Relaxed surfaces of InGe2Sb (I-42d)

Miller indices refer to the conventional cell with roughly a = 6.1 Å, c = 12.3 Å. A slab's termination, or an adsorbate's site, needn't be the most stable one. Unless it was free, the lattice is the bulk crystal's, which may come from another functional.

A (001) slab (24 Ge, 12 In and 12 Sb atoms), relaxed in r2SCAN+rVV10 with the first 24 atoms held:
48
Lattice="8.683 0 0 0 8.683 0 0 0 31.1144" pbc="T T F"
In 2.171 2.171 11.745
Sb 6.512 2.171 11.745
Sb 2.171 6.512 11.745
In 6.512 6.512 11.745
Ge 0.014 2.185 13.27
Ge 4.327 2.156 13.27
Ge 4.356 6.527 13.27
Ge 8.669 6.498 13.27
Sb 0 0 14.795
In 4.342 0 14.795
In 0 4.342 14.795
Sb 4.342 4.342 14.795
Ge 6.498 0.014 16.32
Ge 6.527 4.327 16.32
Ge 2.156 4.356 16.32
Ge 2.185 8.669 16.32
Sb 2.171 2.171 17.845
In 6.512 2.171 17.845
In 2.171 6.512 17.845
Sb 6.512 6.512 17.845
Ge 4.356 2.185 19.37
Ge 8.669 2.156 19.37
Ge 0.014 6.527 19.37
Ge 4.327 6.498 19.37
Ge 5.065 1.367 6.907
Ge 0.718 5.708 6.912
Ge 7.414 1.272 7.968
Ge 3.071 5.612 7.964
In 4.558 3.492 8.452
In 0.217 7.836 8.456
Sb 8.496 3.852 8.765
Sb 4.155 8.193 8.757
Ge 2.133 4.312 10.107
Ge 6.47 8.653 10.107
Ge 2.023 0.014 10.227
Ge 6.358 4.356 10.228
Sb 4.342 0 20.826
In 4.354 4.341 20.826
Sb 0.003 4.342 20.998
In 0.001 8.682 20.952
Ge 6.466 0.116 22.468
Ge 6.426 4.191 22.478
Ge 2.27 4.495 22.466
Ge 2.219 8.566 22.469
In 3.164 2.195 23.419
In 5.521 6.49 23.426
Sb 5.996 2.143 24.123
Sb 2.687 6.537 24.122

A (001) slab (24 Ge, 12 In and 12 Sb atoms), relaxed in r2SCAN+rVV10 with the first 28 atoms held:
48
Lattice="6.1398 0 0 0 12.2796 0 0 0 32.6394" pbc="T T F"
In 3.07 0 11.745
Sb 0 3.07 11.745
In 3.07 6.14 11.745
Sb 0 9.21 11.745
Ge 1.555 1.535 13.27
Ge 4.584 4.605 13.27
Ge 1.555 7.675 13.27
Ge 4.584 10.745 13.27
Sb 0 0 14.795
In 3.07 3.07 14.795
Sb 0 6.14 14.795
In 3.07 9.21 14.795
Ge 4.605 1.555 16.32
Ge 1.535 4.584 16.32
Ge 4.605 7.695 16.32
Ge 1.535 10.724 16.32
Sb 3.07 0 17.845
In 0 3.07 17.845
Sb 3.07 6.14 17.845
In 0 9.21 17.845
Ge 1.514 1.535 19.37
Ge 4.625 4.605 19.37
Ge 1.514 7.675 19.37
Ge 4.625 10.745 19.37
In 0 0 20.895
Sb 3.07 3.07 20.895
In 0 6.14 20.895
Sb 3.07 9.21 20.895
Ge 2.324 1.066 7.245
Ge 3.951 11.697 8.021
Sb 2.834 9.275 8.462
Sb 3.338 3.27 8.632
In 0.233 0.255 8.703
In 5.456 5.614 9.137
Ge 4.392 7.871 10.13
Ge 4.56 1.569 10.228
Ge 1.563 4.559 10.16
Ge 1.534 10.769 10.22
Ge 1.615 10.84 22.414
Ge 4.734 1.658 22.496
Ge 1.527 4.64 22.466
Ge 4.706 7.741 22.496
In 3.772 11.765 23.721
In 3.727 5.363 23.842
Sb 0.511 8.98 23.912
Sb 5.916 3.406 24.115
Ge 3.166 7.877 24.691
Ge 4.581 9.88 25.516

A (112) slab (12 Ge, 6 In and 6 Sb atoms), relaxed in r2SCAN+rVV10 with the first 8 atoms held:
24
Lattice="7.4871 0 0 0 8.683 0 0 0 22.3102" pbc="T T F"
Ge 4.945 0.014 10.731
Ge 1.201 2.156 10.731
Ge 4.962 4.327 10.707
Ge 1.218 6.527 10.707
In 2.452 0 11.603
In 6.196 2.171 11.603
Sb 2.452 4.342 11.603
Sb 6.196 6.512 11.603
Ge 0.204 0.219 6.793
Ge 3.948 1.952 6.793
Ge 0.364 4.5 7.842
Ge 4.108 6.353 7.842
In 5.26 3.962 8.007
In 1.517 6.892 8.007
Sb 5.323 0.004 8.1
Sb 1.58 2.167 8.1
Ge 2.292 0.189 14.26
Ge 6.036 1.981 14.26
Ge 2.506 4.267 14.298
Ge 6.249 6.586 14.298
In 7.369 4.203 14.611
In 3.625 6.651 14.611
Sb 7.401 0.019 15.44
Sb 3.657 2.152 15.44

A (116) slab (24 Ge, 12 In and 12 Sb atoms), relaxed in r2SCAN+rVV10 with the first 16 atoms held:
48
Lattice="8.683 0 0 0 14.3821 0 0 0 24.0131" pbc="T T F"
In 0 5.174 10.853
Sb 4.342 5.174 10.853
In 2.171 12.365 10.853
Sb 6.512 12.365 10.853
Ge 2.185 0.583 11.319
Ge 6.498 0.609 11.307
Ge 4.356 7.8 11.307
Ge 8.669 7.774 11.319
Sb 0 1.242 12.694
In 4.342 1.242 12.694
Sb 2.171 8.434 12.694
In 6.512 8.434 12.694
Ge 0.014 3.868 13.148
Ge 2.156 11.059 13.148
Ge 4.327 3.842 13.16
Ge 6.527 11.033 13.16
Ge 0.083 1.58 7.125
Sb 5.937 5.849 7.095
Ge 2.088 8.772 7.125
Sb 4.917 13.04 7.095
In 3.063 6.331 7.668
In 7.79 13.522 7.668
Ge 4.593 0.972 8.239
Ge 6.261 8.164 8.239
Sb 2.118 1.778 8.931
Sb 0.053 8.969 8.931
In 6.877 2.097 9.011
In 3.976 9.288 9.011
Ge 2.169 4.465 9.4
Ge 6.513 4.717 9.427
Ge 0.002 11.656 9.4
Ge 4.34 11.908 9.427
Sb 6.481 4.417 14.555
In 2.123 4.656 14.552
Sb 4.373 11.608 14.555
In 0.048 11.847 14.552
Ge 6.485 7.026 14.956
Ge 4.369 14.217 14.956
Ge 0.211 0.052 15.102
Ge 1.96 7.243 15.102
In 6.547 0.918 15.959
In 4.307 8.109 15.959
Ge 3.371 2.93 16.103
Ge 7.483 10.121 16.103
Sb 2.394 0.504 16.599
Sb 8.459 7.695 16.599
Ge 5.691 3.241 16.88
Ge 5.163 10.432 16.88

A (114) slab (20 Ge, 10 In and 10 Sb atoms), relaxed in r2SCAN+rVV10 with the first 16 atoms held:
40
Lattice="8.683 0 0 4.3415 10.6114 0 0 0 25.587" pbc="T T F"
Sb 2.171 3.529 10.922
In 6.512 3.529 10.922
Ge 6.527 6.17 10.93
Ge 10.839 6.194 10.913
Sb 4.342 7.059 12.17
In 8.683 7.059 12.17
Ge 4.356 9.724 12.161
Ge 8.669 9.7 12.178
Ge 2.185 2.618 13.426
Ge 6.498 2.642 13.409
In 6.512 10.588 13.417
Sb 10.854 10.588 13.417
In 4.342 3.506 14.665
Sb 8.683 3.506 14.665
Ge 4.327 6.147 14.674
Ge 8.697 6.171 14.657
Ge 4.767 6.573 6.717
Sb 9.483 4.029 7.116
In 3.658 4.311 7.639
Ge 7.404 9.755 7.85
Ge 9.303 6.438 8.085
Sb 6.745 7.175 8.5
In 11.706 7.485 8.584
In 1.021 0.475 9.002
Ge 8.744 2.921 9.448
Ge 4.402 2.661 9.634
Ge 11.852 9.853 9.781
Sb 9.166 10.61 9.766
In 10.817 7.13 15.905
Ge 6.615 9.631 15.89
Sb 6.472 6.977 15.964
Ge 10.8 9.757 15.967
In 0.083 0.199 16.721
Ge 4.318 2.353 17.08
Ge 8.889 2.785 17.266
Sb 8.66 10.347 17.416
Ge 3.403 5.749 17.738
In 6.454 3.671 17.875
Ge 5.724 6.149 18.446
Sb 2.437 3.438 18.619
